Relaxed crystal structures

Tm3GeC (Cmcm), relaxed in r2SCAN:
{"group": "Cmcm", "cell": {"a": 3.643, "b": 12.209, "c": 9.33}, "sites": [["Tm", "4c", 0, 0.0577, 0.25], ["Tm", "8f", 0, 0.373, 0.0519], ["Ge", "4c", 0, 0.7473, 0.25], ["C", "4a", 0, 0, 0]]}
